Relaxed crystal structures

RbBaP (F-43m), relaxed in r2SCAN+rVV10:
{"group": "F-43m", "cell": {"a": 7.738}, "sites": [["Rb", "4a", 0, 0, 0], ["Ba", "4b", 0.5, 0.5, 0.5], ["P", "4c", 0.25, 0.25, 0.25]]}

Ba3LaP3 (R3c), relaxed in r2SCAN+rVV10:
{"group": "R3c", "cell": {"a": 13.642, "c": 8.12}, "sites": [["La", "6a", 0, 0, 0.15], ["Ba", "18b", 0.881, 0.2563, 0.6495], ["P", "18b", 0.8453, 0.0377, 0.4432]]}

LiBaP (P213), relaxed in r2SCAN+rVV10:
{"group": "P2_13", "cell": {"a": 6.795}, "sites": [["Ba", "4a", 0.0896, 0.0896, 0.0896], ["Li", "4a", 0.3975, 0.3975, 0.3975], ["P", "4a", 0.8176, 0.8176, 0.8176]]}

BaAuP (P213), relaxed in r2SCAN+rVV10:
{"group": "P2_13", "cell": {"a": 6.736}, "sites": [["Ba", "4a", 0.0929, 0.0929, 0.0929], ["Au", "4a", 0.3966, 0.3966, 0.3966], ["P", "4a", 0.8138, 0.8138, 0.8138]]}
